Relaxed crystal structures

Mn3Ni (Pmm2), relaxed in r2SCAN:
{"group": "Pmm2", "cell": {"a": 3.537, "b": 3.718, "c": 3.965}, "sites": [["Mn", "1a", 0, 0, 0], ["Mn", "1b", 0, 0.5, 0.4807], ["Mn", "1c", 0.5, 0, 0.5247], ["Ni", "1d", 0.5, 0.5, 0.9965]]}

Tc3Ni (Pm-3m), relaxed in r2SCAN:
{"group": "Pm-3m", "cell": {"a": 3.755}, "sites": [["Tc", "3c", 0, 0.5, 0.5], ["Ni", "1a", 0, 0, 0]]}

Re3Pd (Pm-3m), relaxed in r2SCAN:
{"group": "Pm-3m", "cell": {"a": 3.875}, "sites": [["Re", "3c", 0, 0.5, 0.5], ["Pd", "1a", 0, 0, 0]]}
